Relaxed structures from a DFT study of interstitial H at the coherent twin boundary on (111) in GaP (F-43m); a rotation twin

They can include metastable forms, forms that only their symmetry keeps from distorting, and reference structures, such as a clean host or a free molecule. Many lattices were held, and may come from another functional. Learned potentials proposed many of the starting structures, and made any amorphous part.

A periodic cell with the fault and a point defect at one site (144 Ga, 1 H and 144 P atoms, charge +1), relaxed in r2SCAN:
289
Lattice="11.5961 -6.695 0 0 13.3901 0 0 0 37.8991" pbc="T T T"
P 11.308 -6.526 2.228
P 9.636 -3.31 2.345
P 3.937 0.018 2.344
P 7.752 0.018 2.346
P 3.863 6.671 2.346
P 7.687 6.703 2.345
P 1.955 9.974 2.343
P 5.804 -3.349 2.352
P 5.798 3.343 2.353
P 9.666 3.345 2.351
P 1.939 3.35 2.351
P 0.006 6.701 2.353
H 0.885 -0.505 2.651
Ga 7.73 -4.461 3.156
Ga 11.572 -4.358 3.168
Ga 5.867 -1.124 3.159
Ga 9.668 -1.092 3.155
Ga 7.73 2.236 3.156
Ga 11.584 2.223 3.174
Ga 3.868 2.25 3.174
Ga 1.931 5.582 3.156
Ga 5.782 5.567 3.155
Ga 9.563 5.55 3.169
Ga 3.909 8.875 3.159
Ga 2.41 -1.39 3.35
P 7.74 -4.467 5.518
P 5.818 -1.12 5.523
P 9.675 -1.12 5.518
P 0.007 2.228 5.52
P 3.887 2.235 5.527
P 7.743 2.229 5.518
P 1.943 5.573 5.518
P 5.809 5.574 5.518
P 9.672 5.578 5.521
P 0.01 8.909 5.527
P 3.881 8.914 5.523
P 1.962 -1.131 5.595
Ga 9.668 -5.58 6.316
Ga 7.751 -2.239 6.32
Ga 1.956 1.142 6.316
Ga 5.818 1.111 6.32
Ga 9.666 1.105 6.321
Ga 11.587 4.433 6.317
Ga 0.011 4.464 6.319
Ga 3.878 4.469 6.321
Ga 7.738 4.456 6.319
Ga 1.948 7.799 6.32
Ga 5.816 7.8 6.32
Ga 3.921 -2.262 6.363
P 9.672 -5.583 8.674
P 3.886 -2.242 8.705
P 7.744 -2.236 8.678
P 1.942 1.112 8.674
P 5.81 1.112 8.677
P 9.673 1.11 8.678
P 0.011 4.458 8.676
P 3.876 4.46 8.677
P 7.742 4.459 8.676
P 1.943 7.804 8.677
P 5.81 7.804 8.678
P 0.009 11.154 8.674
Ga 5.822 -3.359 9.488
Ga 9.675 -3.351 9.476
Ga 0.007 -0.003 9.472
Ga 3.878 0.001 9.477
Ga 7.742 -0.006 9.478
Ga 1.944 3.346 9.475
Ga 5.809 3.344 9.475
Ga 9.672 3.341 9.475
Ga 0.01 6.69 9.475
Ga 3.877 6.691 9.478
Ga 7.742 6.689 9.476
Ga 1.94 10.033 9.477
P 9.672 -3.35 11.847
P 0.007 -0.002 11.844
P 3.873 -0.001 11.847
P 7.738 -0.003 11.849
P 1.941 3.345 11.846
P 5.806 3.345 11.846
P 9.671 3.345 11.846
P 0.007 6.692 11.846
P 3.873 6.693 11.848
P 7.739 6.692 11.847
P 1.939 10.04 11.847
P 5.809 -3.352 11.855
Ga 9.671 -5.582 12.64
Ga 3.872 -2.234 12.639
Ga 7.741 -2.234 12.644
Ga 1.939 1.114 12.64
Ga 5.806 1.114 12.641
Ga 9.671 1.113 12.64
Ga 0.008 4.461 12.64
Ga 3.873 4.461 12.64
Ga 7.739 4.461 12.64
Ga 1.94 7.808 12.641
Ga 5.807 7.806 12.643
Ga 0.007 11.156 12.64
P 9.669 -5.58 15
P 3.87 -2.232 14.999
P 7.736 -2.232 15.002
P 1.937 1.115 14.999
P 5.803 1.115 15
P 9.668 1.115 15
P 0.005 4.463 15
P 3.87 4.462 15
P 7.735 4.462 15
P 1.937 7.81 15
P 5.803 7.809 15.002
P 0.004 11.158 14.999
Ga 7.736 -4.464 15.79
Ga 1.937 -1.116 15.789
Ga 5.802 -1.116 15.789
Ga 9.668 -1.116 15.79
Ga 0.004 2.232 15.789
Ga 3.869 2.231 15.789
Ga 7.736 2.231 15.789
Ga 1.938 5.579 15.789
Ga 5.802 5.578 15.79
Ga 9.667 5.578 15.789
Ga 0.004 8.927 15.789
Ga 3.869 8.926 15.789
P 7.735 -4.463 18.152
P 1.936 -1.116 18.151
P 5.802 -1.115 18.151
P 9.668 -1.115 18.153
P 0.004 2.232 18.152
P 3.869 2.232 18.151
P 7.734 2.232 18.152
P 1.936 5.579 18.152
P 5.802 5.579 18.152
P 9.667 5.579 18.152
P 0.004 8.927 18.151
P 3.869 8.927 18.152
Ga 5.802 -3.347 18.94
Ga 9.667 -3.347 18.94
Ga 0.003 0.001 18.94
Ga 3.869 0 18.939
Ga 7.734 0 18.939
Ga 1.936 3.348 18.94
Ga 5.801 3.348 18.94
Ga 9.667 3.348 18.939
Ga 0.004 6.696 18.94
Ga 3.869 6.695 18.939
Ga 7.734 6.695 18.94
Ga 1.936 10.043 18.939
P 5.797 -3.345 21.304
P 9.663 -3.346 21.304
P -0.001 0.002 21.304
P 3.864 0.002 21.304
P 7.73 0.002 21.304
P 1.932 3.35 21.304
P 5.797 3.349 21.304
P 9.663 3.349 21.304
P -0.001 6.697 21.304
P 3.865 6.697 21.304
P 7.73 6.697 21.304
P 1.932 10.045 21.304
Ga 9.662 -5.577 22.091
Ga 3.864 -2.229 22.09
Ga 7.73 -2.23 22.09
Ga 11.595 -2.23 22.09
Ga 1.931 1.118 22.09
Ga 5.797 1.118 22.09
Ga 9.662 1.118 22.09
Ga 3.864 4.466 22.09
Ga 7.729 4.465 22.09
Ga 11.595 4.465 22.09
Ga 1.931 7.813 22.09
Ga 5.797 7.813 22.09
P 9.66 -5.576 24.457
P 3.862 -2.228 24.457
P 7.727 -2.229 24.457
P 11.592 -2.228 24.457
P 1.929 1.119 24.457
P 5.794 1.12 24.456
P 9.66 1.119 24.457
P 3.862 4.467 24.457
P 7.727 4.467 24.457
P 11.592 4.467 24.457
P 1.928 7.814 24.456
P 5.794 7.814 24.457
Ga 7.727 -4.46 25.241
Ga 11.592 -4.46 25.241
Ga 1.929 -1.112 25.241
Ga 5.794 -1.111 25.24
Ga 9.659 -1.112 25.241
Ga 3.861 2.235 25.241
Ga 7.727 2.235 25.241
Ga 11.592 2.235 25.241
Ga 1.929 5.582 25.241
Ga 5.794 5.583 25.241
Ga 9.659 5.582 25.241
Ga 3.86 8.93 25.24
P 7.725 -4.458 27.609
P 11.591 -4.458 27.608
P 1.927 -1.111 27.608
P 5.793 -1.11 27.607
P 9.658 -1.111 27.608
P 3.86 2.237 27.608
P 7.726 2.236 27.608
P 11.591 2.236 27.608
P 1.928 5.584 27.608
P 5.793 5.584 27.608
P 9.658 5.584 27.609
P 3.859 8.931 27.607
Ga 11.591 -6.69 28.397
Ga 5.79 -3.341 28.392
Ga 9.658 -3.342 28.396
Ga 3.859 0.005 28.396
Ga 7.725 0.005 28.396
Ga 11.591 0.005 28.396
Ga 1.927 3.353 28.397
Ga 5.793 3.352 28.397
Ga 9.658 3.352 28.397
Ga 3.86 6.7 28.396
Ga 7.725 6.7 28.396
Ga 1.927 10.048 28.396
P 11.59 -6.689 30.78
P 5.788 -3.339 30.773
P 9.658 -3.341 30.778
P 3.859 0.007 30.779
P 7.726 0.006 30.779
P 11.591 0.006 30.779
P 1.927 3.355 30.779
P 5.793 3.353 30.779
P 9.657 3.353 30.779
P 3.86 6.7 30.779
P 7.724 6.701 30.779
P 1.926 10.049 30.779
Ga 7.72 -4.454 31.552
Ga 11.591 -4.456 31.562
Ga 1.927 -1.11 31.562
Ga 5.792 -1.108 31.56
Ga 9.658 -1.11 31.563
Ga 3.859 2.238 31.562
Ga 7.724 2.237 31.564
Ga 11.59 2.237 31.561
Ga 1.927 5.586 31.564
Ga 5.792 5.585 31.563
Ga 9.657 5.584 31.562
Ga 3.858 8.932 31.56
P 11.589 -4.455 33.933
P 7.711 -4.449 33.919
P 1.926 -1.109 33.934
P 5.791 -1.106 33.931
P 9.657 -1.108 33.935
P 3.859 2.24 33.933
P 7.723 2.238 33.936
P 11.588 2.237 33.933
P 1.926 5.587 33.936
P 5.791 5.585 33.935
P 9.655 5.586 33.933
P 3.856 8.932 33.931
Ga 9.641 -5.563 34.686
Ga 3.861 -2.226 34.706
Ga 7.723 -2.222 34.712
Ga 11.59 -2.223 34.717
Ga 1.928 1.124 34.711
Ga 5.79 1.123 34.717
Ga 9.656 1.123 34.717
Ga 3.858 4.471 34.717
Ga 7.723 4.469 34.716
Ga 11.589 4.467 34.71
Ga 1.925 7.819 34.716
Ga 5.788 7.818 34.712
P 9.618 -5.549 37.052
P 3.872 -2.232 37.082
P 7.722 -2.219 37.086
P 11.592 -2.221 37.091
P 1.929 1.127 37.091
P 5.787 1.124 37.093
P 9.657 1.123 37.09
P 3.859 4.47 37.09
P 7.722 4.466 37.091
P 11.588 4.466 37.09
P 1.923 7.82 37.092
P 5.785 7.817 37.086
Ga 11.553 -6.667 37.763
Ga 5.803 -3.347 37.879
Ga 9.655 -3.326 37.87
Ga 3.859 -0.01 37.856
Ga 7.724 0.01 37.874
Ga 11.588 0.01 37.881
Ga 1.927 3.361 37.877
Ga 5.788 3.354 37.881
Ga 9.651 3.351 37.877
Ga 3.857 6.701 37.874
Ga 7.71 6.696 37.87
Ga 1.941 10.057 37.856

A periodic cell with the fault and a point defect at one site (144 Ga, 1 H and 144 P atoms, charge +1), relaxed in r2SCAN:
289
Lattice="11.5961 -6.695 0 0 13.3901 0 0 0 37.8991" pbc="T T T"
H 0.056 -0.007 1.299
P 5.802 -3.346 2.359
P 9.662 -3.343 2.359
P 3.872 0.005 2.36
P 7.734 0.002 2.358
P 5.801 3.349 2.359
P 9.668 3.344 2.357
P 1.942 3.352 2.358
P 0.003 6.698 2.359
P 3.869 6.698 2.358
P 7.73 6.701 2.358
P 1.936 10.041 2.36
P 0.008 0.001 2.717
Ga 7.731 -4.459 3.163
Ga 2.019 -1.16 3.236
Ga 5.808 -1.116 3.158
Ga 9.666 -1.107 3.158
Ga 3.873 2.236 3.163
Ga 7.729 2.229 3.158
Ga 0.005 2.327 3.227
Ga 9.589 5.535 3.222
Ga 1.938 5.589 3.158
Ga 5.795 5.579 3.158
Ga 0.004 8.925 3.163
Ga 3.875 8.925 3.158
P 7.734 -4.46 5.522
P 5.805 -1.115 5.521
P 9.669 -1.112 5.521
P 3.873 2.235 5.522
P 7.735 2.233 5.52
P 1.938 5.583 5.52
P 5.802 5.58 5.52
P 0.005 8.927 5.523
P 3.872 8.928 5.521
P 1.957 -1.124 5.577
P 0.006 2.253 5.571
P 9.654 5.573 5.567
Ga 9.659 -5.571 6.331
Ga 3.893 -2.242 6.344
Ga 7.739 -2.227 6.317
Ga 1.949 1.124 6.333
Ga 5.805 1.115 6.317
Ga 9.666 1.119 6.317
Ga 0.006 4.489 6.341
Ga 3.869 4.468 6.316
Ga 7.718 4.455 6.339
Ga 1.941 7.814 6.317
Ga 5.803 7.81 6.317
Ga 0.005 11.149 6.332
P 9.668 -5.576 8.686
P 3.88 -2.234 8.695
P 7.738 -2.229 8.677
P 1.941 1.12 8.688
P 5.804 1.118 8.676
P 9.669 1.119 8.676
P 0.006 4.475 8.693
P 3.871 4.467 8.676
P 7.73 4.462 8.692
P 1.939 7.814 8.677
P 5.804 7.813 8.676
P 0.006 11.158 8.687
Ga 5.812 -3.349 9.483
Ga 9.669 -3.341 9.479
Ga 0.006 0.002 9.478
Ga 3.875 0.002 9.48
Ga 7.737 0.003 9.475
Ga 5.797 3.346 9.482
Ga 9.667 3.347 9.479
Ga 1.94 3.354 9.48
Ga 0.006 6.706 9.482
Ga 3.872 6.698 9.475
Ga 7.733 6.697 9.479
Ga 1.941 10.043 9.48
P 0.004 0.002 11.849
P 7.735 0.002 11.847
P 3.869 6.697 11.847
P 7.734 6.697 11.85
P 5.805 -3.347 11.853
P 9.667 -3.344 11.85
P 3.87 0.002 11.851
P 5.799 3.348 11.852
P 9.666 3.349 11.85
P 1.937 3.351 11.851
P 0.004 6.701 11.852
P 1.937 10.045 11.851
Ga 9.666 -5.577 12.64
Ga 3.87 -2.23 12.64
Ga 7.736 -2.228 12.642
Ga 1.937 1.118 12.64
Ga 5.802 1.117 12.642
Ga 9.666 1.118 12.642
Ga 0.003 4.467 12.64
Ga 3.868 4.467 12.642
Ga 7.733 4.465 12.64
Ga 1.938 7.813 12.642
Ga 5.801 7.811 12.642
Ga 0.003 11.16 12.64
P 9.666 -5.577 15
P 3.868 -2.23 15.001
P 7.733 -2.229 15.002
P 1.935 1.118 15
P 5.801 1.118 15.002
P 9.665 1.118 15.002
P 0.002 4.466 15.001
P 3.868 4.466 15.002
P 7.732 4.465 15
P 1.935 7.813 15.002
P 5.8 7.812 15.002
P 0.002 11.16 15
Ga 7.733 -4.462 15.787
Ga 1.935 -1.114 15.787
Ga 5.8 -1.114 15.789
Ga 9.665 -1.114 15.789
Ga 0.002 2.234 15.787
Ga 3.867 2.233 15.788
Ga 7.733 2.234 15.789
Ga 1.935 5.581 15.789
Ga 5.8 5.581 15.789
Ga 9.665 5.581 15.787
Ga 0.002 8.929 15.788
Ga 3.867 8.929 15.789
P 7.732 -4.461 18.151
P 1.933 -1.114 18.151
P 5.799 -1.114 18.152
P 9.664 -1.114 18.152
P 0.001 2.234 18.15
P 3.866 2.234 18.151
P 7.732 2.234 18.152
P 1.933 5.581 18.152
P 5.799 5.581 18.152
P 9.664 5.581 18.151
P 0.001 8.929 18.151
P 3.866 8.929 18.152
Ga 5.799 -3.346 18.937
Ga 9.664 -3.346 18.937
Ga 0 0.002 18.936
Ga 3.866 0.002 18.936
Ga 7.731 0.002 18.937
Ga 1.933 3.35 18.936
Ga 5.798 3.349 18.937
Ga 9.664 3.35 18.937
Ga 0 6.697 18.937
Ga 3.866 6.697 18.937
Ga 7.731 6.697 18.937
Ga 1.933 10.045 18.937
P 11.594 -6.694 21.302
P 5.796 -3.346 21.302
P 9.662 -3.347 21.302
P 3.863 0.001 21.302
P 7.729 0.001 21.302
P 11.594 0.001 21.302
P 1.931 3.348 21.302
P 5.796 3.348 21.302
P 9.662 3.349 21.302
P 3.864 6.696 21.302
P 7.729 6.696 21.302
P 1.931 10.044 21.302
Ga 9.661 -5.578 22.086
Ga 3.863 -2.231 22.086
Ga 7.729 -2.231 22.085
Ga 11.594 -2.231 22.086
Ga 1.93 1.117 22.086
Ga 5.796 1.116 22.086
Ga 9.661 1.117 22.086
Ga 3.863 4.464 22.086
Ga 7.729 4.464 22.086
Ga 11.594 4.464 22.086
Ga 1.931 7.812 22.085
Ga 5.796 7.812 22.086
P 9.66 -5.579 24.454
P 3.862 -2.231 24.453
P 7.728 -2.231 24.453
P 11.593 -2.231 24.454
P 1.93 1.116 24.454
P 5.795 1.117 24.453
P 9.661 1.116 24.453
P 3.863 4.464 24.453
P 7.728 4.464 24.453
P 11.593 4.464 24.454
P 1.929 7.811 24.453
P 5.795 7.812 24.453
Ga 11.593 -4.463 25.236
Ga 5.795 -1.115 25.234
Ga 9.659 -1.116 25.234
Ga 3.862 2.232 25.236
Ga 7.728 2.232 25.234
Ga 11.593 2.232 25.236
Ga 1.93 5.58 25.234
Ga 5.795 5.58 25.235
Ga 9.66 5.579 25.236
Ga 3.862 8.927 25.234
Ga 7.727 8.927 25.235
Ga 1.93 12.274 25.236
P 11.593 -4.463 27.604
P 5.795 -1.115 27.602
P 9.659 -1.116 27.603
P 3.863 2.233 27.604
P 7.728 2.231 27.602
P 11.593 2.231 27.604
P 1.93 5.58 27.602
P 5.794 5.58 27.603
P 9.66 5.579 27.604
P 3.861 8.926 27.602
P 7.726 8.928 27.604
P 1.93 12.274 27.604
Ga 9.659 -3.347 28.389
Ga 3.863 0 28.389
Ga 7.727 0 28.391
Ga 11.592 -0.002 28.388
Ga 1.93 3.349 28.389
Ga 5.797 3.349 28.388
Ga 9.659 3.347 28.389
Ga 3.862 6.695 28.391
Ga 7.726 6.696 28.389
Ga 11.593 6.695 28.389
Ga 1.929 10.042 28.389
Ga 5.792 10.044 28.388
P 11.594 -6.694 30.774
P 5.789 -3.343 30.77
P 9.659 -3.345 30.773
P 3.865 0.001 30.773
P 7.728 0.001 30.775
P 11.594 -0.006 30.77
P 9.66 3.346 30.773
P 1.932 3.35 30.773
P 5.801 3.351 30.771
P 3.863 6.696 30.775
P 7.726 6.697 30.773
P 1.931 10.041 30.773
Ga 7.722 -4.459 31.543
Ga 11.594 -4.46 31.548
Ga 1.933 -1.117 31.548
Ga 3.87 2.236 31.544
Ga 11.594 2.225 31.544
Ga 9.659 5.579 31.548
Ga 5.797 -1.114 31.56
Ga 9.66 -1.114 31.56
Ga 7.729 2.231 31.56
Ga 1.932 5.581 31.56
Ga 5.795 5.581 31.56
Ga 3.863 8.926 31.56
P 11.595 -4.456 33.922
P 7.708 -4.45 33.913
P 1.937 -1.117 33.922
P 5.799 -1.114 33.932
P 9.661 -1.114 33.932
P 3.886 2.245 33.913
P 7.729 2.231 33.932
P 11.595 2.208 33.913
P 1.933 5.582 33.933
P 5.795 5.581 33.932
P 9.657 5.578 33.922
P 3.864 8.926 33.932
Ga 9.637 -5.563 34.656
Ga 3.87 -2.234 34.712
Ga 7.731 -2.226 34.722
Ga 1.957 1.132 34.656
Ga 5.8 1.114 34.722
Ga 9.658 1.116 34.721
Ga -0.001 4.471 34.711
Ga 3.863 4.469 34.722
Ga 7.725 4.461 34.711
Ga 1.936 7.811 34.722
Ga 5.794 7.809 34.721
Ga -0.001 11.131 34.656
P 9.608 -5.545 37.046
P 1.984 1.148 37.045
P 0 11.1 37.046
P 3.88 -2.238 37.085
P 7.734 -2.23 37.095
P 5.795 1.115 37.095
P 9.662 1.121 37.095
P 0.001 4.482 37.085
P 3.863 4.465 37.095
P 7.717 4.457 37.084
P 1.934 7.817 37.095
P 5.8 7.81 37.094
Ga 11.592 -6.692 37.303
Ga 5.811 -3.352 37.894
Ga 9.679 -3.316 37.891
Ga 3.882 -0.025 37.891
Ga 7.73 0.003 37.891
Ga 5.787 3.343 37.894
Ga 9.633 3.348 37.889
Ga 1.919 3.378 37.89
Ga 0.001 6.711 37.894
Ga 3.866 6.698 37.891
Ga 7.713 6.67 37.89
Ga 1.965 10.045 37.891

A periodic cell with the fault and a point defect at one site (144 Ga, 1 H and 144 P atoms, charge +1), relaxed in r2SCAN:
289
Lattice="11.5961 -6.695 0 0 13.3901 0 0 0 37.8991" pbc="T T T"
P 5.791 -3.329 2.344
P 5.792 3.36 2.326
P 3.833 6.716 2.334
P 7.751 6.716 2.334
P 1.923 10.053 2.35
P 11.592 -6.688 2.352
P 9.661 -3.336 2.35
P 3.861 0.015 2.356
P 7.723 0.016 2.355
P 11.588 0.007 2.351
P 1.923 3.352 2.351
P 9.661 3.352 2.351
Ga 5.792 5.629 3.015
Ga 11.588 -4.46 3.142
Ga 7.721 -4.444 3.11
Ga 1.93 -1.106 3.137
Ga 5.792 -1.099 3.14
Ga 9.654 -1.106 3.137
Ga 3.855 2.248 3.144
Ga 7.728 2.248 3.143
Ga 11.592 2.235 3.142
Ga 1.915 5.576 3.137
Ga 9.669 5.577 3.138
Ga 3.862 8.945 3.111
H 5.783 4.116 4.903
P 7.756 -4.46 5.492
P 11.59 -4.469 5.512
P 5.791 -1.108 5.511
P 9.66 -1.126 5.507
P 3.838 2.222 5.524
P 7.742 2.223 5.523
P 11.586 2.226 5.512
P 5.791 5.421 5.468
P 1.9 5.584 5.51
P 9.68 5.583 5.511
P 3.822 8.931 5.492
P 1.921 12.264 5.508
Ga 3.857 -2.207 6.313
Ga 7.725 -2.208 6.313
Ga 11.577 -2.245 6.316
Ga 1.916 1.097 6.313
Ga 5.79 1.126 6.316
Ga 9.664 1.097 6.313
Ga 1.901 7.799 6.327
Ga 9.678 7.799 6.327
Ga 0.003 11.144 6.316
Ga 3.761 4.435 6.368
Ga 7.819 4.435 6.367
Ga 5.789 8.123 6.409
P 7.723 -2.24 8.673
P 11.587 -2.24 8.677
P 1.923 1.104 8.675
P 5.789 1.107 8.676
P 9.655 1.105 8.675
P 3.848 4.451 8.708
P 7.731 4.451 8.707
P 11.587 4.455 8.677
P 1.914 7.808 8.681
P 5.788 7.782 8.7
P 9.664 7.808 8.681
P 3.854 11.15 8.673
Ga 9.657 -3.351 9.481
Ga 5.789 -3.335 9.484
Ga 3.856 -0.005 9.478
Ga 7.722 -0.006 9.478
Ga 11.58 -0.012 9.483
Ga 1.909 3.328 9.49
Ga 5.789 3.329 9.486
Ga 9.669 3.329 9.491
Ga 3.826 6.682 9.487
Ga 7.752 6.683 9.487
Ga 11.594 6.683 9.483
Ga 1.921 10.039 9.482
P 3.856 -0.007 11.849
P 7.721 -0.008 11.849
P 9.654 -3.354 11.851
P 11.587 -0.009 11.853
P 1.92 3.337 11.858
P 5.789 3.34 11.854
P 9.657 3.337 11.858
P 3.855 6.689 11.854
P 7.722 6.689 11.854
P 11.586 6.686 11.852
P 1.923 10.036 11.851
P 5.789 10.034 11.851
Ga 7.724 -2.237 12.645
Ga 11.585 -2.239 12.65
Ga 1.923 1.105 12.649
Ga 5.789 1.106 12.647
Ga 9.654 1.105 12.649
Ga 3.854 4.454 12.647
Ga 7.723 4.454 12.647
Ga 11.588 4.456 12.65
Ga 1.921 7.805 12.648
Ga 5.788 7.802 12.648
Ga 9.656 7.805 12.648
Ga 3.854 11.153 12.645
P 7.721 -2.24 15.004
P 11.587 -2.24 15.007
P 1.924 1.106 15.007
P 5.79 1.108 15.005
P 9.655 1.106 15.007
P 3.856 4.455 15.005
P 7.722 4.455 15.005
P 11.588 4.455 15.007
P 1.923 7.802 15.006
P 5.79 7.802 15.005
P 9.655 7.803 15.005
P 3.858 11.15 15.004
Ga 11.588 -4.472 15.797
Ga 5.789 -1.123 15.796
Ga 9.654 -1.125 15.797
Ga 3.856 2.222 15.796
Ga 7.723 2.223 15.796
Ga 11.587 2.223 15.797
Ga 1.924 5.57 15.797
Ga 5.789 5.57 15.796
Ga 9.655 5.571 15.796
Ga 3.856 8.918 15.796
Ga 7.723 8.918 15.796
Ga 1.925 12.265 15.798
P 11.588 -4.473 18.158
P 5.79 -1.125 18.157
P 9.654 -1.125 18.158
P 3.857 2.223 18.157
P 7.722 2.223 18.157
P 11.587 2.222 18.158
P 1.924 5.57 18.157
P 5.789 5.57 18.157
P 9.655 5.57 18.157
P 3.857 8.918 18.157
P 7.722 8.918 18.157
P 1.925 12.265 18.158
Ga 9.655 -3.357 18.947
Ga 3.857 -0.009 18.947
Ga 7.722 -0.009 18.947
Ga 11.587 -0.009 18.947
Ga 1.924 3.339 18.947
Ga 5.789 3.338 18.947
Ga 9.655 3.339 18.947
Ga 3.857 6.686 18.946
Ga 7.722 6.686 18.947
Ga 11.588 6.685 18.947
Ga 1.924 10.033 18.947
Ga 5.789 10.033 18.947
P 9.658 -3.354 21.309
P 3.86 -0.006 21.31
P 7.725 -0.006 21.31
P 11.59 -0.006 21.31
P 1.927 3.341 21.31
P 5.792 3.341 21.31
P 9.658 3.341 21.31
P 3.86 6.689 21.309
P 7.725 6.689 21.309
P 11.591 6.688 21.31
P 1.927 10.036 21.31
P 5.792 10.036 21.31
Ga 7.725 -2.238 22.097
Ga 11.591 -2.238 22.097
Ga 1.927 1.11 22.097
Ga 5.793 1.11 22.097
Ga 9.658 1.11 22.097
Ga 3.86 4.458 22.097
Ga 7.725 4.458 22.097
Ga 11.591 4.457 22.097
Ga 1.927 7.805 22.097
Ga 5.793 7.804 22.097
Ga 9.658 7.805 22.097
Ga 3.86 11.152 22.097
P 7.728 -2.235 24.462
P 11.593 -2.235 24.462
P 1.93 1.113 24.462
P 5.795 1.113 24.462
P 9.66 1.113 24.462
P 3.862 4.46 24.462
P 7.728 4.46 24.462
P 11.593 4.46 24.462
P 1.93 7.808 24.462
P 5.795 7.808 24.462
P 9.661 7.808 24.462
P 3.862 11.155 24.462
Ga 11.593 -4.466 25.248
Ga 5.795 -1.118 25.248
Ga 9.66 -1.119 25.248
Ga 3.863 2.229 25.248
Ga 7.728 2.229 25.248
Ga 11.593 2.229 25.248
Ga 1.93 5.576 25.248
Ga 5.795 5.577 25.248
Ga 9.661 5.576 25.248
Ga 3.862 8.924 25.248
Ga 7.728 8.924 25.248
Ga 1.93 12.271 25.248
P 7.73 -4.464 27.613
P 11.595 -4.464 27.613
P 1.931 -1.116 27.614
P 5.797 -1.116 27.613
P 9.662 -1.116 27.613
P 3.864 2.231 27.613
P 7.729 2.232 27.614
P 11.595 2.231 27.614
P 1.931 5.579 27.614
P 5.797 5.579 27.614
P 9.662 5.579 27.614
P 3.863 8.926 27.613
Ga 11.595 -6.695 28.403
Ga 9.662 -3.348 28.403
Ga 3.864 0 28.403
Ga 7.729 0 28.403
Ga 11.594 0 28.403
Ga 1.931 3.347 28.403
Ga 5.796 3.348 28.404
Ga 9.662 3.348 28.403
Ga 3.864 6.695 28.403
Ga 7.729 6.695 28.404
Ga 1.931 10.043 28.404
Ga 5.796 10.042 28.403
P 5.798 -3.346 30.783
P 9.663 -3.345 30.784
P 0 0.003 30.784
P 3.865 0.002 30.784
P 7.73 0.002 30.783
P 1.933 3.35 30.783
P 5.798 3.35 30.784
P 9.662 3.351 30.783
P -0.001 6.698 30.784
P 3.865 6.698 30.784
P 7.73 6.698 30.784
P 1.932 10.045 30.784
Ga 7.731 -4.46 31.569
Ga 1.933 -1.113 31.569
Ga 5.798 -1.114 31.567
Ga 9.663 -1.113 31.569
Ga 0 2.235 31.568
Ga 3.865 2.234 31.568
Ga 7.731 2.234 31.568
Ga 11.595 2.235 31.568
Ga 1.932 5.582 31.568
Ga 5.798 5.582 31.569
Ga 9.663 5.582 31.568
Ga 3.865 8.93 31.569
P 7.729 -4.459 33.938
P 1.93 -1.111 33.939
P 5.796 -1.114 33.935
P 9.661 -1.111 33.938
P 0 2.237 33.937
P 3.863 2.235 33.937
P 7.729 2.235 33.937
P 11.592 2.237 33.937
P 1.93 5.584 33.937
P 5.796 5.583 33.938
P 9.662 5.584 33.937
P 3.862 8.932 33.938
Ga 9.663 -5.574 34.716
Ga 3.862 -2.226 34.72
Ga 7.73 -2.226 34.72
Ga 11.594 -2.227 34.72
Ga 1.931 1.12 34.721
Ga 5.796 1.117 34.714
Ga 9.661 1.12 34.72
Ga 3.862 4.467 34.717
Ga 7.73 4.467 34.716
Ga 11.594 4.468 34.72
Ga 1.928 7.817 34.715
Ga 5.796 7.816 34.716
P 9.665 -5.571 37.088
P 3.859 -2.224 37.094
P 7.728 -2.224 37.094
P 11.592 -2.226 37.093
P 1.929 1.121 37.094
P 5.794 1.113 37.085
P 9.659 1.121 37.094
P 3.859 4.466 37.089
P 7.728 4.467 37.089
P 11.592 4.469 37.093
P 1.922 7.819 37.087
P 5.794 7.818 37.09
Ga 11.593 -6.69 37.876
Ga 5.794 -3.338 37.867
Ga 9.66 -3.341 37.874
Ga 3.861 0.008 37.879
Ga 7.727 0.008 37.879
Ga 11.59 0.005 37.876
Ga 5.794 3.343 37.854
Ga 1.927 3.352 37.875
Ga 9.661 3.353 37.875
Ga 3.855 6.702 37.855
Ga 7.732 6.703 37.855
Ga 1.928 10.049 37.874
